Relaxed point defects in La3O4Cl (P4/mmm)

Each is one defect in a periodic cell, named by the atoms that it adds and removes. Nearby atoms may have rearranged, and its site needn't be the most stable one. Unless it was free, the lattice is the bulk crystal's, which may come from another functional.

One Cl vacancy (Cl7La24O32, charge +1), loosely relaxed in r2SCAN:
63
Lattice="-8.1671 -8.1671 0 8.1671 -8.1671 0 0 -8.1671 9.3562" pbc="T T T"
La 0.002 -12.258 0
La 0.003 -8.183 0.021
O 0.001 -2.044 1.436
O 0.001 -14.313 1.469
O -2.045 -12.248 1.462
O 2.047 -12.249 1.463
O -4.07 -10.22 1.463
O 4.075 -10.22 1.462
O -6.132 -8.177 1.453
O -2.046 -8.181 1.523
O 2.05 -8.181 1.526
O 6.135 -8.179 1.454
O -4.074 -6.134 1.474
O 0.001 -6.125 1.484
O 4.078 -6.133 1.472
O -2.038 -4.103 1.479
O 2.042 -4.101 1.481
O 0.001 -10.226 1.559
La -2.054 -14.296 2.487
La 2.055 -14.295 2.489
La -6.119 -10.23 2.482
La -2.072 -10.245 2.517
La 2.077 -10.247 2.513
La 6.12 -10.233 2.483
La -2.034 -6.139 2.506
La 2.038 -6.139 2.502
Cl 0.003 -19.654 4.672
Cl -3.452 -16.28 4.674
Cl 3.447 -16.285 4.67
Cl 0.003 -12.919 4.67
Cl -4.022 -12.12 4.673
Cl 4.027 -12.111 4.672
Cl 0.001 -7.767 4.672
La -6.127 -14.306 6.839
La 6.134 -14.309 6.838
La -2.069 -10.245 6.827
La 2.075 -10.247 6.83
La -2.044 -18.401 6.859
La 2.052 -18.398 6.859
La -2.051 -14.296 6.852
La 2.057 -14.298 6.855
O -6.117 -16.347 7.819
O 6.122 -16.349 7.822
O 0.002 -10.226 7.787
O 0.003 -22.459 7.86
O -2.038 -20.439 7.863
O 2.044 -20.436 7.863
O -4.091 -18.386 7.881
O 0.004 -18.379 7.909
O 4.1 -18.388 7.88
O -2.03 -16.346 7.888
O 2.036 -16.347 7.89
O -4.087 -14.301 7.871
O 0.002 -14.315 7.871
O 4.095 -14.303 7.87
O 2.047 -12.251 7.879
O -2.042 -12.249 7.879
La -4.082 -16.341 9.349
La 4.084 -16.343 9.349
La 0.003 -12.26 9.341
La 4.084 -12.267 9.346
La 0.003 -8.182 9.324
La -4.082 -12.269 9.35

One Cl vacancy (Cl7La24O32, charge -1), loosely relaxed in r2SCAN:
63
Lattice="-8.1671 -8.1671 0 8.1671 -8.1671 0 0 -8.1671 9.3562" pbc="T T T"
La -0.001 -16.334 0.013
O 0.001 -14.286 1.488
O -2.039 -12.25 1.487
O 2.042 -12.248 1.482
O -4.08 -10.207 1.482
O -0.001 -10.201 1.457
O 4.083 -10.206 1.484
O -6.119 -8.167 1.49
O -2.034 -8.169 1.46
O 2.032 -8.167 1.454
O 6.119 -8.167 1.487
O -4.082 -6.126 1.485
O -0.002 -6.134 1.456
O 4.082 -6.128 1.485
O -2.038 -4.084 1.48
O 2.041 -4.085 1.485
O 0.001 -2.049 1.486
La -2.042 -14.295 2.526
La 2.041 -14.291 2.524
La -6.125 -10.21 2.524
La -2.029 -10.193 2.523
La 2.025 -10.194 2.52
La 6.126 -10.212 2.525
La -2.027 -6.14 2.52
La 2.023 -6.142 2.516
Cl -4.035 -12.199 4.673
Cl 4.155 -12.218 4.673
Cl 0.071 -11.85 4.671
Cl -0.027 -8.157 4.668
Cl -3.705 -8.146 4.671
Cl 3.661 -8.128 4.672
Cl 0.03 -4.469 4.67
La -2.042 -18.381 6.821
La 2.041 -18.377 6.817
La -6.144 -14.31 6.828
La -2.042 -14.296 6.821
La 2.039 -14.294 6.819
La 6.142 -14.309 6.822
La -2.028 -10.193 6.819
La 2.024 -10.194 6.823
O -0.001 -22.468 7.886
O -2.04 -20.422 7.864
O 2.042 -20.418 7.86
O -4.086 -18.375 7.859
O 0.001 -18.385 7.856
O 4.086 -18.374 7.86
O -6.134 -16.334 7.888
O -2.05 -16.335 7.855
O 2.048 -16.335 7.855
O 6.133 -16.336 7.885
O -4.086 -14.295 7.861
O 0 -14.287 7.856
O 4.085 -14.295 7.857
O 2.041 -12.25 7.859
O -2.038 -12.248 7.854
O -0.001 -10.202 7.885
La 0 -20.42 9.35
La -0.002 -16.336 9.328
La 4.084 -16.334 9.349
La -4.081 -12.252 9.349
La 0.001 -12.252 9.348
La -4.083 -16.335 9.351
La 4.083 -12.253 9.351

One La vacancy (Cl8La23O32, charge -3), loosely relaxed in r2SCAN:
63
Lattice="-8.1671 -8.1671 0 8.1671 -8.1671 0 0 -8.1671 9.3562" pbc="T T T"
La -4.153 -8.172 -0.001
La 4.135 -8.172 0.003
La 4.075 -4.088 -0.001
La -0.005 -4.027 0
O -2.066 -12.235 1.472
O 2.054 -12.234 1.474
O -4.071 -10.232 1.471
O -0.007 -10.208 1.487
O 4.058 -10.232 1.475
O -2.045 -8.169 1.487
O 2.031 -8.17 1.486
O -4.07 -6.108 1.472
O -0.008 -6.132 1.487
O 4.058 -6.109 1.475
O -2.067 -4.108 1.474
O 2.054 -4.107 1.476
O -0.007 -14.12 1.645
O -5.957 -8.17 1.648
O 5.947 -8.169 1.646
O -0.007 -2.219 1.646
La -2.019 -14.327 2.524
La 2.004 -14.326 2.52
La -6.164 -10.182 2.52
La -2.069 -10.229 2.506
La 2.049 -10.228 2.507
La 6.149 -10.18 2.521
La -2.069 -6.114 2.513
La 2.049 -6.115 2.508
Cl -4.069 -16.317 4.68
Cl 0.001 -16.318 4.695
Cl 4.115 -12.252 4.678
Cl -8.117 -12.227 4.681
Cl -4.033 -12.218 4.678
Cl 0.051 -12.231 4.673
Cl -4.069 -8.152 4.676
Cl 0.031 -8.147 4.658
La -2.064 -18.397 6.845
La 2.051 -18.399 6.849
La -6.164 -14.331 6.835
La -2.064 -14.284 6.843
La 2.051 -14.281 6.844
La 6.147 -14.329 6.832
La -2.018 -10.186 6.832
La 2.002 -10.184 6.835
O -0.008 -22.289 7.706
O -5.958 -16.34 7.707
O 5.943 -16.339 7.707
O -0.007 -10.388 7.709
O -2.068 -20.403 7.88
O 2.056 -20.403 7.879
O -4.069 -18.4 7.88
O -0.007 -18.375 7.866
O 4.06 -18.399 7.882
O -2.045 -16.338 7.869
O 2.033 -16.338 7.865
O -4.069 -14.279 7.88
O -0.006 -14.3 7.868
O 4.057 -14.279 7.883
O -2.067 -12.276 7.882
O 2.055 -12.276 7.881
La -0.005 -20.48 9.351
La 4.074 -20.422 9.355
La -0.006 -16.339 9.355

One interstitial O atom (Cl8La24O33, charge -2), loosely relaxed in r2SCAN:
65
Lattice="-8.1671 -8.1671 0 8.1671 -8.1671 0 0 -8.1671 9.3562" pbc="T T T"
La 0.04 -12.266 0.026
La 4.043 -12.27 0.024
La -4.121 -12.232 0.025
La 0.04 -4.064 0.026
O -6.126 -8.164 1.29
O 0.014 -10.204 1.442
O 4.069 -10.206 1.439
O -1.997 -8.163 1.433
O 2.04 -8.164 1.423
O 6.08 -8.165 1.431
O 0.014 -6.122 1.442
O 4.068 -6.125 1.442
O -0.021 -14.33 1.526
O -2.042 -12.25 1.489
O 2.042 -12.244 1.503
O -4.066 -10.167 1.528
O -4.061 -6.163 1.525
O -2.043 -4.08 1.491
O 2.042 -4.082 1.507
O -0.022 -1.998 1.527
La -2.064 -14.309 2.504
La -2.023 -10.187 2.499
La 2.041 -10.208 2.51
La 6.102 -10.186 2.508
La -2.023 -6.139 2.507
La 2.039 -6.12 2.512
La 2.044 -14.508 2.637
La -6.13 -9.984 2.635
O 2.04 -16.319 4.199
Cl 3.741 -8.242 4.636
Cl 0.339 -8.1 4.644
Cl -1.028 -16.323 4.703
Cl -4.017 -12.385 4.708
Cl 4.156 -12.196 4.708
Cl -0.027 -12.129 4.706
Cl -3.059 -8.184 4.703
Cl -0.024 -4.149 4.708
La 2.04 -18.339 6.747
La 2.044 -14.331 6.744
La -2.055 -18.385 6.844
La -6.126 -14.301 6.799
La -2.052 -14.284 6.847
La 6.139 -14.282 6.844
La -2.029 -10.218 6.848
La 2.044 -10.198 6.797
O 2.041 -20.402 7.833
O 0.016 -18.366 7.817
O 4.067 -18.367 7.814
O -6.124 -16.333 7.802
O 2.041 -16.334 7.815
O 0.018 -14.3 7.815
O 4.069 -14.302 7.815
O 2.043 -12.263 7.834
O 0.017 -22.459 7.883
O -2.041 -20.417 7.902
O -4.099 -18.375 7.883
O -2.053 -16.334 7.873
O 6.136 -16.333 7.874
O -4.098 -14.295 7.88
O -2.04 -12.25 7.904
O 0.017 -10.206 7.882
La -4.076 -16.333 9.337
La 0.015 -16.331 9.321
La 4.067 -16.333 9.321
La -0.007 -8.165 9.336

One interstitial Cl atom (Cl9La24O32, charge -1), loosely relaxed in r2SCAN:
65
Lattice="-8.1671 -8.1671 0 8.1671 -8.1671 0 0 -8.1671 9.3562" pbc="T T T"
La 0.004 -8.206 0.093
O 6.088 -8.208 1.246
O -0.001 -2.125 1.246
O -0.001 -14.296 1.254
O -6.086 -8.205 1.259
O -4.074 -10.242 1.442
O 4.077 -10.244 1.444
O -4.078 -6.148 1.444
O 4.08 -6.146 1.447
O 2.046 -4.125 1.446
O -2.051 -12.282 1.456
O 2.05 -12.285 1.473
O -2.046 -4.129 1.452
O -0.002 -10.252 1.57
O -2.05 -8.204 1.576
O 2.051 -8.2 1.584
O -0.002 -6.156 1.558
La -2.008 -14.384 2.39
La 2.01 -14.383 2.389
La -6.159 -10.236 2.389
La 6.161 -10.234 2.392
La -2.062 -10.282 2.529
La 2.066 -10.276 2.521
La -2.059 -6.16 2.531
La 2.06 -6.154 2.523
Cl -0.015 -16.39 3.278
Cl 0.007 -20.332 4.639
Cl -3.942 -15.773 4.64
Cl 3.967 -15.765 4.644
Cl -0.054 -12.388 4.637
Cl -4.213 -11.666 4.642
Cl 4.183 -11.681 4.641
Cl 0.029 -8.143 4.642
Cl 0.023 -16.391 6.002
La -2.058 -10.279 6.746
La -6.104 -14.325 6.756
La 6.112 -14.325 6.753
La 2.064 -10.273 6.755
La -2.003 -18.399 6.886
La 2.013 -18.403 6.897
La -2.004 -14.382 6.892
La 2.015 -14.385 6.899
O 0.002 -22.491 7.73
O -6.114 -16.369 7.705
O 6.122 -16.37 7.704
O 0.001 -10.253 7.714
O -2.045 -20.459 7.83
O 2.05 -20.464 7.838
O -4.09 -18.41 7.836
O 4.099 -18.41 7.839
O -4.085 -14.314 7.834
O 4.093 -14.313 7.839
O -2.049 -12.28 7.824
O 2.052 -12.283 7.809
O 0.001 -18.456 8.039
O -2.076 -16.375 8.026
O 2.082 -16.374 8.035
O 0.001 -14.297 8.028
La 0.004 -8.208 9.19
La 0.005 -20.458 9.325
La -4.083 -16.368 9.317
La 4.081 -16.369 9.32
La -4.083 -12.288 9.322
La 0.004 -12.295 9.314
La 4.081 -12.286 9.318

One interstitial La atom (Cl8La25O32, charge +3), loosely relaxed in r2SCAN:
65
Lattice="-8.1671 -8.1671 0 8.1671 -8.1671 0 0 -8.1671 9.3562" pbc="T T T"
O -2.024 -12.186 1.376
O 2.101 -12.192 1.394
O -4.011 -10.207 1.373
O 4.092 -10.192 1.388
O -4.01 -6.078 1.392
O 4.088 -6.096 1.395
O -2.01 -4.105 1.38
O 2.087 -4.097 1.395
O 0.035 -10.197 1.508
O -2.025 -8.146 1.482
O 2.062 -8.145 1.478
O 0.034 -6.116 1.487
O -6.128 -8.158 1.607
O -0.002 -14.318 1.663
O 0.012 -1.982 1.914
O 6.154 -8.152 2.129
La 2.328 -14.027 2.527
La -5.821 -10.424 2.544
La -1.968 -10.144 2.495
La 2.054 -10.138 2.499
La -1.954 -6.145 2.503
La 2.043 -6.141 2.504
La -2.261 -13.975 2.589
La 5.894 -10.482 2.613
La 0.078 -16.279 2.83
Cl 3.621 -16.279 4.641
Cl -3.992 -12.162 4.556
Cl 4.112 -12.223 4.558
Cl 3.604 -8.132 4.642
Cl 0.068 -12.542 4.671
Cl -0.413 -8.326 4.661
Cl 0.051 -4.331 4.661
Cl -0.066 -16.391 5.559
La -6.054 -14.232 6.717
La 2.095 -10.224 6.745
La 2.053 -18.334 6.835
La -1.979 -14.283 6.834
La 2.042 -14.31 6.807
La 6.15 -14.278 6.768
La -2.003 -10.181 6.808
La -1.997 -18.364 6.862
O 0.055 -22.459 7.825
O -2.008 -20.44 7.799
O 2.077 -20.405 7.793
O -4.083 -18.366 7.789
O 4.13 -18.335 7.79
O -6.099 -16.306 7.795
O -4.057 -14.267 7.785
O 4.114 -14.297 7.781
O -1.991 -12.212 7.798
O 2.064 -12.242 7.788
O 0.019 -18.402 7.945
O -2.055 -16.326 7.919
O 2.085 -16.328 7.944
O 0.019 -14.257 7.945
O 0.056 -10.173 7.893
O 6.183 -16.304 7.951
La 0.122 -8.113 9.031
La -4.042 -12.219 9.205
La 4.108 -12.247 9.208
La 0.033 -20.404 9.315
La -4.052 -16.315 9.299
La 0.02 -16.328 9.339
La 4.077 -16.316 9.306
La 0.034 -12.253 9.307

O in place of one Cl atom (Cl7La24O33, charge -1), loosely relaxed in r2SCAN:
64
Lattice="-8.1671 -8.1671 0 8.1671 -8.1671 0 0 -8.1671 9.3562" pbc="T T T"
La -4.141 -8.131 0.012
La 4.013 -4.043 0.02
O -0.051 -14.263 1.485
O -2.1 -12.21 1.479
O 1.987 -12.233 1.474
O -4.106 -10.158 1.508
O -0.041 -10.181 1.512
O 4.038 -10.176 1.455
O -6.177 -8.09 1.454
O -2.073 -8.132 1.463
O 2.013 -8.139 1.477
O 6.081 -8.133 1.464
O -4.138 -6.088 1.502
O -0.053 -6.101 1.462
O 4.029 -6.094 1.456
O -2.099 -4.053 1.453
O 1.977 -4.074 1.489
O -0.083 -2.003 1.452
La 1.977 -14.264 2.524
La -2.114 -14.248 2.496
La -2.112 -10.155 2.503
La 2.008 -10.177 2.497
La 6.077 -10.176 2.484
La -2.089 -6.083 2.497
La 1.978 -6.069 2.502
La -6.226 -10.097 2.619
O 1.452 -17.37 4.671
Cl -3.234 -16.34 4.674
Cl -0.128 -12.734 4.67
Cl -4.172 -12.537 4.674
Cl 3.812 -12.077 4.673
Cl 0.738 -8.269 4.674
Cl -3.24 -8.074 4.672
Cl -0.277 -4.472 4.672
La 1.942 -18.265 6.723
La 1.98 -14.27 6.819
La 6.079 -14.251 6.843
La -6.188 -14.237 6.843
La -2.11 -14.248 6.844
La -2.11 -10.156 6.839
La 2.007 -10.18 6.849
La -2.089 -18.342 6.858
O 4.062 -18.325 7.833
O 4.03 -14.258 7.839
O -0.042 -10.183 7.83
O -0.054 -22.436 7.881
O -2.099 -20.388 7.887
O 1.977 -20.409 7.854
O -4.13 -18.343 7.886
O -0.083 -18.337 7.89
O -6.156 -16.308 7.866
O -2.084 -16.3 7.879
O 1.99 -16.261 7.89
O 6.095 -16.299 7.879
O -4.135 -14.263 7.886
O -0.049 -14.267 7.856
O -2.099 -12.211 7.863
O 1.987 -12.237 7.869
La -0.041 -20.381 9.345
La 4.014 -20.378 9.319
La -0.038 -16.302 9.348
La 4.027 -16.298 9.33
La 8.128 -16.302 9.352
La -0.038 -12.214 9.352

O in place of one La atom (Cl8La23O33, charge -3), loosely relaxed in r2SCAN:
64
Lattice="-8.1671 -8.1671 0 8.1671 -8.1671 0 0 -8.1671 9.3562" pbc="T T T"
La 0.002 -8.166 0.042
La 0.003 -4.086 0.041
La 4.029 -12.302 0.087
La -4.052 -12.22 0.097
La 4.114 -8.201 0.097
La -4.138 -8.12 0.089
O -1.324 -14.294 0.358
O -0.118 -14.293 1.244
O 1.999 -12.057 1.305
O -6.169 -8.36 1.306
O -3.917 -6.126 1.374
O -0.04 -10.173 1.478
O -2.022 -8.173 1.528
O 2.048 -8.167 1.499
O 0.001 -6.126 1.482
O -2.022 -4.08 1.524
O 2.049 -4.084 1.496
O -0.039 -2.079 1.478
O -4.066 -10.19 1.586
O 4.102 -10.229 1.586
O 4.053 -6.128 1.594
O -2.071 -12.17 1.696
O 6.096 -8.249 1.694
La 1.995 -10.297 2.522
La -6.172 -10.12 2.522
La -2.095 -14.294 2.573
La 6.127 -10.255 2.619
La -2.04 -10.165 2.621
La -2.158 -6.126 2.55
La 1.971 -6.125 2.554
Cl -7.782 -12.258 4.657
Cl 0.404 -8.142 4.66
Cl 0.071 -16.599 4.784
Cl -3.841 -16.293 4.796
Cl -3.863 -12.302 4.793
Cl 4.531 -12.182 4.812
Cl 0.045 -11.969 4.775
Cl -3.628 -8.24 4.812
La -6.054 -14.295 6.716
La 2.058 -18.379 6.848
La 2.061 -10.212 6.845
La -2.062 -18.333 6.875
La -2.038 -14.295 6.867
La 2.09 -14.296 6.861
La -2.061 -10.256 6.874
La 6.151 -14.295 6.978
O 0.123 -22.463 7.584
O 2.068 -20.415 7.789
O -6.099 -16.343 7.79
O -4.055 -14.295 7.848
O 0.046 -14.294 7.848
O -2.044 -20.344 7.9
O -4.078 -18.381 7.922
O 0.03 -18.351 7.865
O 4.088 -18.376 7.921
O 6.124 -16.411 7.899
O -2.01 -16.315 7.915
O 2.085 -16.325 7.883
O -2.009 -12.274 7.912
O 2.085 -12.264 7.879
O 0.032 -10.237 7.864
O 4.093 -14.293 7.997
La 0.038 -20.37 9.335
La 0.036 -8.218 9.336

O in place of one La atom (Cl8La23O33, charge -2, atomic moments summing to 0.9 μB), loosely relaxed in r2SCAN:
64
Lattice="-8.1671 -8.1671 0 8.1671 -8.1671 0 0 -8.1671 9.3562" pbc="T T T"
La 0 -8.16 0.036
La -0.002 -4.092 0.035
La 4.045 -12.294 0.066
La -4.059 -12.229 0.084
La 4.11 -8.192 0.09
La -4.124 -8.125 0.068
O -1.355 -14.269 0.56
O -0.173 -14.286 1.309
O 2.01 -12.054 1.282
O -6.16 -8.364 1.289
O -3.888 -6.127 1.324
O -0.03 -10.183 1.459
O -2.022 -8.188 1.532
O 2.041 -8.17 1.501
O -0.013 -6.127 1.469
O -2.022 -4.067 1.526
O 2.042 -4.084 1.498
O -0.029 -2.073 1.463
O -4.05 -10.219 1.565
O 4.117 -10.205 1.567
O 4.044 -6.13 1.619
O -2.048 -12.232 1.677
O 6.119 -8.197 1.685
La 2.013 -10.296 2.51
La -6.156 -10.127 2.513
La -2.158 -6.126 2.539
La 6.138 -10.25 2.602
La -2.027 -10.175 2.593
La 1.939 -6.126 2.559
La -2.215 -14.309 2.716
Cl -7.858 -12.304 4.667
Cl 0.314 -8.11 4.669
Cl -0.013 -16.637 4.782
Cl -3.886 -16.284 4.775
Cl -3.888 -12.311 4.767
Cl 4.52 -12.131 4.811
Cl -0.014 -11.939 4.779
Cl -3.639 -8.296 4.81
La -6.067 -14.295 6.734
La 2.091 -18.349 6.817
La 2.087 -10.234 6.819
La -2.04 -18.346 6.87
La -2.036 -14.294 6.858
La 2.093 -14.293 6.859
La -2.04 -10.239 6.873
La 6.178 -14.291 6.96
O 0.125 -22.462 7.736
O 2.076 -20.391 7.761
O -6.093 -16.363 7.768
O -4.067 -14.294 7.826
O 0.048 -14.293 7.85
O -2.005 -20.37 7.921
O -4.064 -18.399 7.913
O 4.106 -18.354 7.914
O 0.057 -18.344 7.855
O 6.163 -16.378 7.929
O -2.014 -16.321 7.908
O 2.096 -16.315 7.892
O -2.014 -12.266 7.903
O 2.095 -12.271 7.89
O 0.054 -10.239 7.86
O 4.122 -14.292 7.983
La 0.106 -20.312 9.287
La 0.101 -8.274 9.297

La in place of one Cl atom (Cl7La25O32, charge +4), loosely relaxed in r2SCAN:
64
Lattice="-8.1671 -8.1671 0 8.1671 -8.1671 0 0 -8.1671 9.3562" pbc="T T T"
La -0.009 -12.266 0.004
La -4.122 -8.164 0.019
La -0.014 -4.058 0.013
La 4.07 -12.251 0.091
La -4.097 -12.245 0.091
La -0.029 -8.161 0.197
O -0.007 -14.288 1.405
O -0.019 -10.191 1.426
O -6.139 -8.163 1.422
O -2.045 -8.163 1.448
O 2.012 -8.163 1.408
O 6.116 -8.165 1.395
O -0.019 -6.134 1.431
O -0.007 -2.039 1.41
O -2.047 -12.22 1.502
O 2.016 -12.223 1.509
O -4.076 -10.197 1.51
O 4.046 -10.194 1.504
O -4.077 -6.13 1.51
O 4.045 -6.134 1.503
O -2.05 -4.107 1.506
O 2.018 -4.103 1.511
La -2.048 -14.295 2.469
La 2.023 -14.29 2.487
La -6.143 -10.202 2.49
La -2.074 -10.226 2.526
La 2.037 -10.212 2.509
La 6.118 -10.199 2.474
La -2.075 -6.102 2.528
La 2.037 -6.114 2.51
Cl -0.023 -19.669 4.591
Cl -3.269 -16.33 4.604
Cl 3.387 -16.328 4.585
Cl -0.025 -12.993 4.592
Cl 0.101 -8.177 4.64
Cl -4.085 -12.233 4.749
Cl 4.08 -12.264 4.752
La 0.004 -16.332 6.296
La 2.286 -18.626 6.747
La -2.288 -18.609 6.765
La -6.167 -14.328 6.831
La 6.148 -14.318 6.823
La -2.288 -14.051 6.766
La 2.283 -14.037 6.753
La -2.018 -10.179 6.821
La 1.997 -10.172 6.832
O 0.002 -18.256 7.498
O -1.919 -16.331 7.524
O 1.93 -16.331 7.473
O 0 -14.407 7.498
O -0.009 -22.45 7.819
O -6.126 -16.333 7.83
O 6.107 -16.333 7.805
O -0.011 -10.215 7.822
O -2.053 -20.46 7.925
O 2.036 -20.46 7.921
O -4.136 -18.372 7.929
O 4.119 -18.378 7.922
O -4.135 -14.291 7.928
O 4.119 -14.286 7.924
O -2.052 -12.203 7.928
O 2.032 -12.205 7.928
La -0.01 -8.165 9.344
La 4.092 -16.334 9.352

La in place of one Cl atom (Cl7La25O32, charge +3, atomic moments summing to 0.2 μB), loosely relaxed in r2SCAN:
64
Lattice="-8.1671 -8.1671 0 8.1671 -8.1671 0 0 -8.1671 9.3562" pbc="T T T"
La -4.123 -8.164 0.03
La -0.013 -4.069 -0.001
La 4.066 -12.254 0.098
La -4.101 -12.243 0.098
La -0.005 -8.163 0.158
O -0.025 -14.282 1.358
O -0.012 -10.185 1.426
O -6.153 -8.164 1.397
O -2.043 -8.163 1.415
O 2.035 -8.164 1.372
O 6.114 -8.165 1.369
O -0.012 -6.141 1.428
O -0.025 -2.046 1.359
O -2.049 -12.224 1.505
O 2.014 -12.227 1.493
O -4.083 -10.193 1.531
O 4.06 -10.194 1.48
O -4.084 -6.134 1.532
O 4.06 -6.134 1.479
O -2.049 -4.104 1.506
O 2.014 -4.1 1.494
La -2.041 -14.306 2.46
La 1.988 -14.293 2.466
La -6.178 -10.202 2.467
La -2.062 -10.203 2.516
La 2.053 -10.197 2.502
La 6.127 -10.189 2.461
La -2.062 -6.124 2.517
La 2.055 -6.13 2.502
Cl -0.06 -19.448 4.612
Cl -2.916 -16.333 4.61
Cl 2.731 -16.331 4.603
Cl -0.059 -13.213 4.61
Cl 1.035 -8.164 4.657
Cl -4.292 -12.458 4.774
Cl 3.874 -12.037 4.772
La -0.001 -16.33 6.285
La -2.281 -18.584 6.778
La 2.241 -18.613 6.776
La -6.14 -14.331 6.839
La 6.131 -14.315 6.823
La -2.28 -14.078 6.776
La 2.241 -14.049 6.773
La -2.036 -10.183 6.822
La 2.026 -10.166 6.839
O -0.014 -18.265 7.546
O -0.013 -14.397 7.545
O -1.941 -16.332 7.56
O 1.91 -16.331 7.554
O -0.014 -22.452 7.779
O 6.105 -16.332 7.804
O -0.014 -10.212 7.779
O 2.03 -20.453 7.942
O -2.062 -20.445 7.926
O 4.107 -18.381 7.913
O -6.112 -16.332 7.86
O 4.106 -14.282 7.912
O -2.062 -12.218 7.927
O 2.031 -12.211 7.942
O -4.123 -18.372 7.962
O -4.122 -14.291 7.96
La 4.084 -16.331 9.34
La -0.011 -8.165 9.311
La -0.014 -20.426 9.354
